Relaxed point defects in Sr3Ag2As3 (Cmcm)

Each is one defect in a periodic cell, named by the atoms that it adds and removes. Nearby atoms may have rearranged, and its site needn't be the most stable one. Unless it was free, the lattice is the bulk crystal's, which may come from another functional.

One Sr vacancy (Ag12As18Sr17), relaxed in r2SCAN:
47
Lattice="0 -7.7235 8.3793 -6.669 -11.5852 0 6.669 -11.5852 0" pbc="T T T"
Sr -2.096 -19.306 0.013
Sr -0.011 -15.4 0.015
Sr 1.923 -11.588 0.006
Sr -2.119 -3.865 0.002
Sr 6.66 -11.642 0.072
Sr 2.042 -3.837 0.085
Ag -3.302 -12.282 0.462
As -4.439 -10.405 2.01
Ag -2.272 -9.097 1.953
As -0.003 -18.016 2.105
Ag -2.245 -16.702 2.091
Ag 2.261 -16.718 2.096
As -2.264 -14.142 2.071
As 2.135 -14.133 2.107
Ag 4.369 -12.872 2.093
As 4.446 -10.291 2.103
Ag 2.293 -8.95 2.144
As -2.2 -6.462 2.073
As 2.191 -6.408 2.106
As -0.084 -2.592 2.116
As 0.055 -10.201 2.161
Sr -2.148 -11.642 4.021
Sr 0.014 -23.231 4.138
Sr 2.156 -19.35 4.143
Sr 4.547 -15.462 4.211
Sr -4.609 -15.413 4.152
Sr -0.002 -15.428 4.176
Sr 2.135 -11.559 4.239
Sr -0.016 -7.697 4.214
Sr -2.083 -19.277 4.285
Ag 2.294 -21.938 6.227
As 0.061 -20.674 6.198
As -2.225 -16.66 6.227
Ag -2.252 -14.114 6.232
As 0.012 -28.372 6.314
As 2.162 -24.494 6.263
As -2.212 -24.43 6.315
As 4.486 -20.642 6.28
Ag 4.403 -18.069 6.346
As 2.194 -16.756 6.271
Ag 2.246 -14.167 6.319
As -0.005 -12.851 6.274
As -4.503 -20.625 6.393
Ag -2.235 -21.806 6.458
Ag -4.34 -18.067 6.453
Sr 2.098 -27.021 8.365
Sr -0.023 -15.494 8.355
